Relaxed structures from a DFT study of one V atom on free-standing monolayer 1T-ZrS2 with one S vacancy in the upper face

They can include metastable forms and reference structures, such as a clean host or a free molecule. Learned potentials proposed many of the starting structures, and made any amorphous part.

A slab (S31VZr16, net moment 3 μB), relaxed in r2SCAN+rVV10:
48
Lattice="14.7135 0 0 -7.3568 12.7423 0 0 0 17" pbc="T T F"
S 0.101 2.192 6.667
S 5.509 11.558 6.667
S 10.804 2.256 6.765
S -5.53 11.687 6.89
S 3.783 2.202 6.96
S -1.88 5.322 6.961
S 1.931 5.32 6.964
S 3.714 8.41 6.964
S 7.341 8.364 6.959
S -3.724 8.47 7.006
S -0.005 8.498 6.985
S -1.841 11.732 7.006
S 1.808 11.709 6.961
S 7.306 2.178 7.063
S 5.531 5.3 7.133
S 9.123 5.326 7.063
Zr 12.8 1.105 7.65
Zr 1.938 1.141 8.134
Zr 7.338 10.49 8.133
Zr 0.035 4.302 8.27
Zr 3.649 10.561 8.27
Zr 9.162 1.101 8.402
Zr 10.984 4.257 8.401
Zr -1.851 7.441 8.415
Zr 1.818 7.445 8.434
Zr -3.68 10.619 8.404
Zr -0.012 10.625 8.416
Zr 5.544 1.061 8.546
Zr 9.209 7.409 8.547
Zr 3.691 4.276 8.553
Zr 7.347 4.252 8.624
Zr 5.498 7.406 8.552
S 11.285 0.051 9.632
S 12.954 2.946 9.631
S 3.512 0.037 9.806
S 1.714 3.061 9.785
S -0.015 6.306 9.837
S 1.888 9.602 9.837
S 5.564 9.726 9.784
S 9.081 9.682 9.806
S 9.269 3.143 9.93
S -3.654 6.337 9.91
S -1.866 9.572 9.859
S 0.041 12.738 9.91
S 5.475 3.175 10.027
S 3.63 6.399 9.968
S 7.344 6.413 10.026
V 13.474 0.718 10.333

A slab (S31VZr16, net moment 3 μB), relaxed in r2SCAN+rVV10:
48
Lattice="14.7135 0 0 -7.3568 12.7423 0 0 0 17" pbc="T T F"
S -0.002 2.174 6.66
S -5.551 11.609 6.82
S 5.546 11.609 6.821
S 3.812 2.187 6.87
S 10.897 2.186 6.87
S -1.903 5.321 6.901
S 1.899 5.322 6.902
S 7.354 8.298 6.921
S 5.554 5.275 7.039
S 9.156 5.275 7.04
S -3.725 8.429 6.983
S 3.721 8.429 6.985
S -0.001 8.486 6.96
S -1.84 11.69 6.97
S 1.836 11.69 6.969
S 7.355 2.11 7.06
Zr 1.895 1.08 7.962
Zr 12.814 1.08 7.962
Zr 7.355 10.358 8.13
Zr -0.003 4.264 8.217
Zr 3.686 4.217 8.429
Zr 11.024 4.216 8.43
Zr -1.832 7.398 8.376
Zr 1.828 7.398 8.377
Zr -3.665 10.58 8.364
Zr -0.002 10.599 8.395
Zr 3.661 10.581 8.365
Zr 5.521 1.046 8.483
Zr 9.188 1.046 8.484
Zr 5.472 7.33 8.516
Zr 9.238 7.33 8.516
Zr 7.355 4.202 8.565
S 3.458 0.015 9.712
S 11.251 0.015 9.712
S 1.761 3.044 9.761
S 12.947 3.044 9.761
S -0.003 6.278 9.796
S -1.868 9.547 9.831
S 1.863 9.547 9.83
S 5.6 9.619 9.782
S 9.11 9.618 9.781
S -3.629 6.339 9.904
S 3.624 6.339 9.904
S -0.003 12.702 9.896
S 5.459 3.129 9.95
S 9.25 3.129 9.952
S 7.355 6.35 9.966
V -0.003 1.597 10.34

A slab (S31VZr16, net moment 3 μB), relaxed in r2SCAN+rVV10:
48
Lattice="14.7135 0 0 -7.3568 12.7423 0 0 0 17" pbc="T T F"
V -0.002 4.256 6.468
S 3.797 2.236 7.363
S 10.913 2.236 7.364
S 7.355 8.311 7.367
S -0.002 2.147 7.497
S 7.355 2.157 7.469
S 5.518 5.288 7.528
S 9.192 5.289 7.528
S -3.664 8.462 7.516
S -0.002 8.455 7.523
S 3.659 8.463 7.516
S -1.84 11.684 7.453
S 1.836 11.684 7.453
S -5.602 11.753 7.534
S 5.597 11.754 7.535
S -1.792 5.282 7.56
S 1.788 5.282 7.56
Zr 2.15 1.197 8.722
Zr 12.559 1.198 8.724
Zr 7.354 10.29 8.678
Zr 5.61 1.048 8.941
Zr 9.099 1.048 8.941
Zr -3.677 10.63 8.915
Zr -0.002 10.645 8.898
Zr 3.672 10.63 8.915
Zr 7.355 4.233 9.007
Zr 3.77 4.265 9.045
Zr 10.94 4.265 9.045
Zr 5.465 7.353 9.005
Zr 9.244 7.354 9.005
Zr -1.839 7.52 9.015
Zr 1.835 7.52 9.014
Zr -0.002 4.27 9.315
S 3.645 0.034 10.331
S 11.064 0.033 10.333
S 5.588 9.604 10.316
S 9.121 9.604 10.316
S 1.877 3.042 10.436
S 12.832 3.042 10.437
S 7.355 6.367 10.434
S -1.853 9.613 10.411
S 1.848 9.613 10.41
S -0.002 12.724 10.433
S 5.529 3.153 10.457
S 9.181 3.153 10.457
S -3.662 6.371 10.472
S -0.002 6.438 10.532
S 3.658 6.37 10.472

A slab (S31VZr16, net moment 3 μB), relaxed in r2SCAN+rVV10:
48
Lattice="14.7135 0 0 -7.3568 12.7423 0 0 0 17" pbc="T T F"
V -0.001 0.001 6.743
S -0.002 2.219 7.166
S 3.735 2.158 7.225
S 10.974 2.159 7.224
S 7.355 8.428 7.224
S -5.437 11.634 7.165
S 5.435 11.634 7.165
S -1.859 5.323 7.334
S 1.855 5.323 7.334
S -3.678 8.474 7.334
S -0.002 8.496 7.34
S 3.674 8.474 7.334
S -1.821 11.691 7.334
S 1.817 11.691 7.334
S 7.354 2.138 7.368
S 5.527 5.304 7.367
S 9.182 5.304 7.367
Zr 1.956 1.132 8.547
Zr 12.753 1.132 8.547
Zr 7.355 10.482 8.547
Zr 5.54 1.051 8.802
Zr 9.168 1.051 8.802
Zr -0.002 4.248 8.766
Zr 7.355 4.249 8.845
Zr 3.678 4.276 8.801
Zr 11.031 4.277 8.801
Zr -1.842 7.434 8.778
Zr 1.838 7.434 8.778
Zr 5.492 7.418 8.802
Zr 9.217 7.418 8.802
Zr -3.682 10.62 8.767
Zr -0.002 10.619 8.778
Zr 3.677 10.62 8.766
S 3.593 0.032 10.16
S 11.117 0.032 10.159
S 1.822 3.1 10.159
S 12.887 3.099 10.159
S 5.497 3.177 10.241
S 9.212 3.177 10.241
S -0.002 6.345 10.218
S 7.355 6.393 10.241
S -1.865 9.572 10.218
S 1.861 9.572 10.218
S 5.584 9.615 10.159
S 9.126 9.614 10.159
S -3.676 6.375 10.257
S 3.672 6.375 10.257
S -0.002 12.738 10.257

A slab (S31VZr16, net moment 3 μB), relaxed in r2SCAN+rVV10:
48
Lattice="14.7135 0 0 -7.3568 12.7423 0 0 0 17" pbc="T T F"
S 10.806 2.25 6.94
S 7.349 8.236 6.939
S 0.009 2.148 6.982
S 3.772 2.18 7.007
S -5.495 11.68 6.981
S 7.307 2.136 7.146
S -1.883 5.313 7.065
S 1.87 5.323 7.084
S 5.501 5.262 7.146
S 9.146 5.282 7.095
S -3.699 8.458 7.064
S 0.001 8.498 7.09
S 3.657 8.484 7.103
S -1.814 11.704 7.083
S 1.817 11.672 7.103
S 5.611 11.737 7.395
Zr 12.688 1.406 8.195
Zr 7.559 10.289 8.194
Zr 2.016 1.166 8.259
Zr -0.013 4.296 8.484
Zr -1.846 7.432 8.483
Zr 1.818 7.409 8.532
Zr -3.645 10.588 8.482
Zr -0.033 10.616 8.532
Zr 5.574 1.046 8.614
Zr 9.167 1.073 8.566
Zr 7.329 4.234 8.635
Zr 3.69 4.308 8.615
Zr 10.954 4.327 8.576
Zr 9.222 7.327 8.575
Zr 5.511 7.406 8.565
Zr 3.539 10.54 8.564
V 5.847 11.872 9.839
S 3.552 0.013 9.885
S 11.072 0.109 9.938
S 1.785 3.073 9.885
S -1.824 3.166 9.926
S 5.628 9.537 9.937
S -5.529 9.584 9.924
S 9.198 3.188 10.036
S -3.641 6.396 10.028
S -0.019 6.358 9.963
S 3.651 6.374 10.044
S 7.358 6.375 10.036
S 1.821 9.549 10.046
S -1.862 9.551 9.962
S -0.013 12.721 10.044
S 5.49 3.172 10.061

A slab (S31VZr16, net moment 3 μB), relaxed in r2SCAN+rVV10:
48
Lattice="14.7135 0 0 -7.3568 12.7423 0 0 0 17" pbc="T T F"
S -1.822 5.324 6.884
S 1.893 5.299 6.91
S 5.554 5.272 6.904
S 9.203 5.336 6.934
S 0.03 8.5 6.926
S 3.715 8.501 6.912
S 1.858 11.693 6.929
S 3.737 2.044 7.041
S 11.038 2.048 6.969
S 7.381 2.077 6.977
S -3.631 8.625 7.058
S 7.371 8.617 7.051
S -1.913 11.626 7.117
S 5.603 11.596 7.084
S 0.089 2.009 7.543
Zr 5.517 7.33 8.33
Zr -1.801 7.359 8.345
Zr 1.904 7.427 8.32
Zr 3.716 4.233 8.417
Zr 7.408 4.247 8.386
Zr 11.076 4.198 8.376
Zr 0.037 4.415 8.373
Zr 9.237 7.411 8.39
Zr 0.111 10.592 8.368
Zr 3.628 10.597 8.39
Zr 12.691 0.926 8.545
Zr 5.648 1.062 8.486
Zr 9.213 1.069 8.459
Zr 2.162 1.208 8.752
Zr -3.362 10.438 8.803
Zr 7.121 10.464 8.763
S -3.649 6.378 9.816
S 3.711 6.394 9.826
S 7.377 6.365 9.821
S 1.85 9.49 9.836
S 5.588 3.198 9.871
S 9.197 3.197 9.857
S 12.757 3.265 9.902
S 0.045 6.415 9.857
S -5.477 9.579 9.863
S 0.061 12.688 9.895
S 1.945 3.342 10.031
S -1.618 9.415 10.034
S 5.375 9.433 10.01
S -7.263 12.624 9.976
S 3.592 12.649 9.994
S -3.538 12.651 10.044
V -0.016 2.155 10.116

A slab (S31VZr16, net moment 1 μB), relaxed in r2SCAN+rVV10:
48
Lattice="14.7135 0 0 -7.3568 12.7423 0 0 0 17" pbc="T T F"
S 10.738 2.279 6.472
S 1.851 5.321 6.63
S -2.027 5.411 6.686
S 3.718 8.423 6.741
S -0.085 8.51 6.737
S 5.682 11.488 6.743
S 1.771 11.614 6.703
S 0.006 2.12 6.751
S 7.292 2.164 6.86
S 5.54 5.268 6.878
S 9.046 5.343 6.957
S 7.397 8.494 6.971
S -2.069 11.582 7.15
S 3.679 1.931 7.169
S -3.821 8.729 7.152
Zr 12.566 1.095 7.532
Zr -0.11 4.361 7.939
Zr 1.762 7.443 8.118
Zr 3.625 10.598 8.088
Zr 9.13 1.035 8.175
Zr 10.958 4.213 8.204
Zr 3.593 4.302 8.161
Zr -1.917 7.444 8.199
Zr 5.424 7.329 8.316
Zr 0.016 10.586 8.253
Zr 5.797 0.944 8.489
Zr 7.292 4.174 8.461
Zr 9.175 7.34 8.511
Zr 7.238 10.39 8.473
S -5.984 12.448 8.784
Zr -3.579 10.611 8.979
V 0.145 1.724 9.107
S 11.203 0.036 9.394
S 12.858 2.97 9.392
Zr 3.033 1.428 9.463
S -0.049 6.349 9.566
S 1.902 9.501 9.61
S 9.215 3.1 9.722
S 3.567 6.358 9.688
S 5.31 3.128 9.843
S 1.616 3.454 9.786
S 11.08 6.264 9.758
S 5.39 9.561 9.77
S 0.317 12.58 9.814
S 7.232 6.326 9.862
S -1.663 9.402 9.911
S 9.079 9.435 10.004
S -2.878 12.487 10.528

A slab (S31VZr16, net moment 3 μB), relaxed in r2SCAN+rVV10:
48
Lattice="14.7135 0 0 -7.3568 12.7423 0 0 0 17" pbc="T T F"
S 3.902 2.236 6.94
S 10.81 2.236 6.939
S 7.356 8.362 7.008
S -5.503 11.635 6.981
S 5.503 11.635 6.979
S 7.357 2.156 7.098
S -1.841 5.308 7.101
S 1.84 5.308 7.103
S 5.552 5.322 7.146
S 9.161 5.323 7.147
S -3.685 8.437 7.083
S 3.684 8.437 7.082
S 0 8.47 7.088
S -1.817 11.695 7.067
S 1.816 11.694 7.065
S 0 1.99 7.392
Zr 2.228 1.027 8.192
Zr 12.485 1.028 8.189
Zr 7.356 10.389 8.261
Zr -1.851 7.44 8.53
Zr 1.848 7.439 8.53
Zr -3.634 10.579 8.484
Zr -0.001 10.603 8.484
Zr 3.631 10.58 8.482
Zr 5.624 1.069 8.579
Zr 9.09 1.071 8.579
Zr 3.699 4.244 8.565
Zr 11.014 4.245 8.565
Zr 7.356 4.254 8.636
Zr -0.001 4.381 8.563
Zr 5.471 7.369 8.614
Zr 9.24 7.368 8.615
V 0 1.711 9.838
S 1.911 3.072 9.936
S 12.801 3.072 9.934
S 5.589 9.635 9.885
S 9.123 9.635 9.886
S -3.708 12.715 9.925
S 3.708 12.715 9.922
S 5.516 3.161 10.037
S 9.197 3.161 10.038
S -3.664 6.369 10.044
S 0 6.366 10.045
S 3.662 6.369 10.043
S -1.844 9.555 9.962
S 1.843 9.556 9.961
S 0 12.675 10.03
S 7.356 6.379 10.061
